Relaxed structures from a DFT study of C on O's site in HfZrO4 (P21)

They can include metastable forms and reference structures, such as a clean host or a free molecule. Learned potentials proposed many of the starting structures, and made any amorphous part.

A periodic cell (CHf16O63Zr16, charge +1, net moment 1 μB), relaxed in DD-RSH-CAM:
96
Lattice="-0.0046 0 10.5321 10.0993 0 5.2652 -0.0023 10.1551 5.266" pbc="T T T"
O 2.19 0.721 1.903
Zr 1.163 2.473 2.453
O 2.836 3.255 3.361
C 0.248 0.819 3.844
O 5.24 1.266 3.829
O 0.165 6.272 3.82
O 0.148 3.65 4.076
O 7.879 0.786 4.516
O 2.846 5.805 4.544
O 2.948 0.69 4.605
Hf 3.86 2.524 5.097
Hf 6.19 0.023 5.399
Hf 1.163 4.996 5.394
Hf 1.314 0.046 5.652
O 2.24 8.365 5.941
O 2.191 3.251 5.998
O 7.249 3.316 5.998
O 9.904 1.246 6.386
O 4.845 1.283 6.47
O 4.879 6.35 6.46
O 4.869 3.822 6.7
O 7.146 0.809 7.121
O 2.185 5.786 7.143
O 7.255 5.841 7.167
O 2.234 0.799 7.286
Zr 1.273 7.562 7.618
Zr 6.199 2.562 7.737
Zr 6.217 7.613 7.747
Zr 1.161 2.594 7.777
Zr 8.88 5.026 8.058
Zr 3.861 5.068 8.079
Zr 3.861 10.146 8.068
O 7.863 3.292 8.641
O 2.852 8.336 8.61
O 7.899 8.368 8.627
O 2.842 3.31 8.657
O 0.171 1.297 9.111
O 5.214 1.276 9.118
O 5.204 6.337 9.099
O 0.14 6.587 9.094
O 0.228 9.56 9.212
O 5.201 3.812 9.348
O 0.164 3.902 9.34
O 5.225 8.868 9.334
O 7.855 0.731 9.75
O 2.871 0.743 9.838
O 2.828 5.836 9.806
O 7.872 5.847 9.803
Hf 8.92 7.595 10.342
Hf 8.858 2.432 10.372
Hf 3.863 2.522 10.383
Hf 3.867 7.6 10.36
Hf 6.214 0.003 10.71
Hf 1.203 5.065 10.74
Hf 6.23 5.057 10.696
O 2.192 3.283 11.278
O 7.253 3.28 11.252
O 2.206 8.34 11.267
O 7.345 8.481 11.322
O 4.877 1.275 11.743
O 9.942 6.319 11.683
O 4.898 6.353 11.717
O 9.921 1.284 11.804
O 9.974 8.835 11.912
O 4.904 8.887 11.949
O 4.893 3.807 11.976
O 9.933 3.834 11.988
O 7.264 0.762 12.408
O 2.203 5.812 12.449
O 7.258 5.84 12.43
Zr 6.25 2.54 13.014
Zr 1.183 7.582 13.009
Zr 6.235 7.6 12.989
Zr 8.747 10.064 13.093
Zr 8.912 0.005 13.336
Zr 3.859 5.044 13.342
Zr 8.938 5.138 13.313
Zr 3.908 10.142 13.354
O 7.911 3.328 13.879
O 2.869 8.347 13.872
O 7.962 8.292 13.911
O 5.224 6.334 14.356
O 5.209 3.802 14.614
O 0.178 8.867 14.575
O 5.249 8.878 14.59
O 7.899 5.82 15.103
Hf 8.902 2.565 15.614
Hf 3.889 7.589 15.604
Hf 8.829 7.547 15.699
Hf 1.183 10.144 15.935
Hf 6.208 5.061 15.971
O 7.217 8.371 16.532
O 9.926 6.317 16.996
O 9.916 3.78 17.231
O 4.872 8.889 17.231
O 9.933 8.866 17.195

A periodic cell (CHf16O63Zr16), relaxed in DD-RSH-CAM:
96
Lattice="-0.0046 0 10.5321 10.0993 0 5.2652 -0.0023 10.1551 5.266" pbc="T T T"
O 2.152 0.698 1.925
Zr 1.029 2.4 2.564
O 2.793 3.254 3.389
O 0.154 6.382 3.821
O 5.191 1.251 3.851
O 0.171 3.896 4.108
O 2.784 0.754 4.535
O 2.835 5.835 4.543
Hf 3.816 2.519 5.105
Hf 6.202 0.009 5.434
Hf 1.194 5.1 5.456
O 2.194 3.31 6.022
O 7.251 3.313 6.008
O 2.249 8.359 5.984
O 9.937 1.212 6.366
O 4.881 6.365 6.443
O 4.845 1.272 6.485
O 4.88 3.821 6.724
O 2.201 0.739 7.184
O 7.221 0.816 7.164
O 2.2 5.816 7.191
O 7.238 5.842 7.171
Zr 6.246 7.598 7.747
Zr 1.185 2.522 7.769
Zr 6.238 2.579 7.759
Zr 1.202 7.587 7.757
Zr 3.881 0.007 8.061
Zr 3.856 5.062 8.081
Zr 8.906 5.093 8.062
Zr 3.821 10.149 8.091
O 2.894 8.329 8.605
O 7.894 8.381 8.622
O 2.856 3.269 8.653
O 7.832 3.382 8.707
O 0.17 1.259 9.107
O 0.15 6.302 9.092
O 5.203 6.337 9.083
O 5.341 1.239 9.166
C 9.866 1.19 9.172
O 0.214 8.776 9.301
O 0.148 3.79 9.37
O 5.176 3.808 9.374
O 5.221 8.877 9.36
O 8.538 0.731 9.726
O 2.893 0.757 9.81
O 2.823 5.816 9.822
O 7.871 5.879 9.814
Hf 8.934 7.614 10.338
Hf 3.838 2.545 10.41
Hf 3.854 7.591 10.37
Hf 8.979 2.699 10.451
Hf 1.179 5.027 10.73
Hf 6.227 5.061 10.694
Hf 1.103 10.149 10.708
O 2.198 8.349 11.243
O 2.186 3.284 11.29
O 7.203 3.302 11.287
O 7.346 8.486 11.315
O 4.885 6.339 11.698
O 9.924 6.341 11.72
O 4.832 1.255 11.769
O 9.927 1.317 11.82
O 10.008 8.817 11.881
O 4.862 3.793 11.994
O 9.945 3.838 12.001
O 4.895 8.882 11.968
O 7.256 0.773 12.339
O 2.184 5.828 12.449
O 7.241 5.836 12.429
Zr 6.216 2.531 13.017
Zr 1.185 7.624 12.977
Zr 6.207 7.579 13.001
Zr 8.855 10.005 13.077
Zr 8.918 0.02 13.323
Zr 3.802 5.008 13.335
Zr 8.893 5.084 13.349
O 7.879 3.292 13.898
O 7.868 8.321 13.902
O 2.846 8.38 13.877
O 5.188 6.311 14.337
O 5.18 3.784 14.633
O 0.17 8.901 14.567
O 5.212 8.86 14.609
O 7.848 0.782 15.029
O 7.867 5.832 15.078
Hf 8.901 2.528 15.637
Hf 3.858 7.581 15.604
Hf 8.926 7.605 15.61
Hf 1.22 10.126 15.927
Hf 6.209 5.064 15.965
Hf 6.135 10.094 16.043
O 7.259 8.401 16.52
O 9.919 6.329 16.983
O 4.909 8.916 17.228
O 9.911 8.89 17.208
O 9.882 3.759 17.272

A periodic cell (CHf16O63Zr16, charge -1, net moment 1 μB), relaxed in DD-RSH-CAM:
96
Lattice="-0.0046 0 10.5321 10.0993 0 5.2652 -0.0023 10.1551 5.266" pbc="T T T"
O 2.237 0.74 1.873
Zr 1.189 2.551 2.44
O 2.885 3.269 3.356
O 5.239 1.268 3.828
O 0.162 6.34 3.83
C 0.253 1.256 3.869
O 0.157 3.797 4.072
O 7.897 0.757 4.537
O 2.841 5.824 4.543
O 2.943 0.675 4.595
Hf 3.866 2.513 5.093
Hf 1.173 5.056 5.431
Hf 1.175 0.016 5.471
O 2.211 3.291 5.986
O 7.257 3.298 5.986
O 2.203 8.354 5.98
O 9.943 1.272 6.407
O 4.881 6.341 6.445
O 4.883 1.269 6.456
O 4.893 3.806 6.707
O 2.196 0.764 7.183
O 7.241 0.775 7.152
O 2.187 5.817 7.171
O 7.246 5.827 7.171
Zr 1.174 2.543 7.748
Zr 6.237 2.533 7.739
Zr 1.18 7.622 7.735
Zr 6.238 7.609 7.735
Zr 8.905 0.022 8.051
Zr 3.856 5.068 8.055
Zr 8.905 5.067 8.067
Zr 3.857 10.151 8.076
O 2.857 3.285 8.604
O 7.864 3.332 8.638
O 2.866 8.344 8.61
O 7.908 8.356 8.621
O 0.175 1.272 9.111
O 5.192 1.268 9.08
O 0.157 6.35 9.088
O 5.21 6.338 9.082
O 0.166 3.818 9.336
O 5.202 3.808 9.35
O 0.18 8.882 9.335
O 5.236 8.874 9.341
O 2.845 0.749 9.795
O 7.801 0.778 9.79
O 2.839 5.836 9.8
O 7.883 5.853 9.812
Hf 3.864 2.523 10.356
Hf 8.914 2.468 10.36
Hf 3.867 7.603 10.357
Hf 8.918 7.614 10.364
Hf 1.18 5.076 10.695
Hf 6.237 5.051 10.696
Hf 6.229 10.152 10.697
O 2.219 3.319 11.194
O 7.24 3.291 11.266
O 2.212 8.328 11.264
O 7.263 8.382 11.259
O 4.882 1.273 11.715
O 4.883 6.342 11.707
O 9.925 6.349 11.717
O 9.887 1.272 11.816
O 4.883 3.806 11.973
O 9.949 3.819 11.973
O 4.892 8.885 11.967
O 9.944 8.889 11.959
O 7.23 0.729 12.447
O 2.184 5.799 12.448
O 7.242 5.823 12.44
Zr 6.241 2.532 12.994
Zr 1.183 7.604 12.992
Zr 6.241 7.61 13.001
Zr 8.914 0.006 13.338
Zr 3.86 5.056 13.331
Zr 8.912 5.074 13.322
Zr 3.86 10.15 13.321
O 7.908 3.285 13.886
O 7.891 8.347 13.901
O 2.848 8.358 13.887
O 5.208 6.343 14.353
O 5.223 3.806 14.614
O 0.166 8.886 14.602
O 5.205 8.882 14.61
O 7.891 5.83 15.073
Hf 8.919 2.537 15.632
Hf 3.858 7.597 15.627
Hf 8.917 7.616 15.62
Hf 6.231 5.064 15.964
Hf 1.185 10.146 15.964
Hf 6.206 10.137 15.973
O 7.252 8.37 16.523
O 9.929 6.357 16.982
O 9.906 3.824 17.21
O 4.873 8.873 17.238
O 9.933 8.887 17.231

A periodic cell (CHf16O63Zr16, charge -2), relaxed in DD-RSH-CAM:
96
Lattice="-0.0046 0 10.5321 10.0993 0 5.2652 -0.0023 10.1551 5.266" pbc="T T T"
O 2.265 0.738 1.856
Zr 1.135 2.502 2.518
O 2.871 3.273 3.367
O 5.239 1.27 3.827
O 0.164 6.395 3.827
C 0.193 1.244 3.869
O 0.144 3.908 4.074
O 7.904 0.752 4.537
O 2.846 5.833 4.544
O 2.925 0.688 4.569
Hf 3.86 2.508 5.089
Hf 1.128 0.025 5.394
Hf 6.243 0.001 5.441
Hf 1.183 5.079 5.438
O 2.222 3.312 5.986
O 7.254 3.293 5.983
O 2.207 8.347 5.978
O 9.957 1.267 6.404
O 4.875 6.339 6.444
O 4.88 1.265 6.451
O 4.901 3.801 6.718
O 7.253 0.79 7.145
O 2.19 0.77 7.153
O 2.195 5.823 7.182
O 7.245 5.842 7.166
Zr 1.178 2.53 7.739
Zr 6.259 2.518 7.748
Zr 1.179 7.606 7.747
Zr 6.237 7.617 7.738
Zr 3.848 0.003 8.036
Zr 8.963 0.014 8.098
Zr 3.862 5.063 8.061
Zr 8.919 5.098 8.072
Zr 3.866 10.153 8.073
O 2.854 3.284 8.606
O 7.855 3.371 8.644
O 2.864 8.347 8.608
O 7.91 8.36 8.619
O 0.178 1.276 9.11
O 5.176 1.27 9.068
O 0.153 6.302 9.081
O 5.208 6.338 9.073
O 0.167 3.798 9.346
O 5.24 8.875 9.344
O 5.192 3.81 9.366
O 0.176 8.779 9.351
O 2.837 0.755 9.779
O 7.772 0.803 9.781
O 2.836 5.834 9.804
O 7.883 5.875 9.816
Hf 8.983 2.482 10.312
Hf 3.851 2.526 10.365
Hf 3.869 7.603 10.357
Hf 8.932 7.632 10.36
Hf 6.251 5.042 10.701
Hf 1.186 5.052 10.704
O 2.221 3.326 11.208
O 7.241 3.301 11.278
O 2.219 8.327 11.255
O 7.268 8.385 11.264
O 4.887 1.274 11.705
O 4.886 6.338 11.702
O 9.924 6.349 11.715
O 9.87 1.273 11.819
O 4.877 3.802 11.982
O 9.968 3.818 11.973
O 4.892 8.885 11.967
O 9.962 8.879 11.957
O 7.244 5.818 12.449
O 7.217 0.715 12.454
O 2.187 5.81 12.453
Zr 6.251 2.529 12.981
Zr 1.186 7.631 12.972
Zr 6.24 7.608 13
Zr 8.921 0.015 13.33
Zr 3.852 5.048 13.329
Zr 8.912 5.05 13.319
O 7.915 3.267 13.887
O 7.882 8.316 13.918
O 2.849 8.366 13.884
O 5.208 6.34 14.354
O 5.218 3.804 14.62
O 0.169 8.911 14.595
O 5.205 8.885 14.604
O 7.89 5.794 15.08
Hf 8.926 2.53 15.644
Hf 3.864 7.604 15.624
Hf 8.9 7.579 15.625
Hf 6.223 5.054 15.973
Hf 1.192 10.149 15.97
Hf 6.211 10.142 15.962
O 7.244 8.367 16.52
O 9.934 6.346 16.986
O 9.895 3.813 17.225
O 4.868 8.87 17.235
O 9.92 8.887 17.217
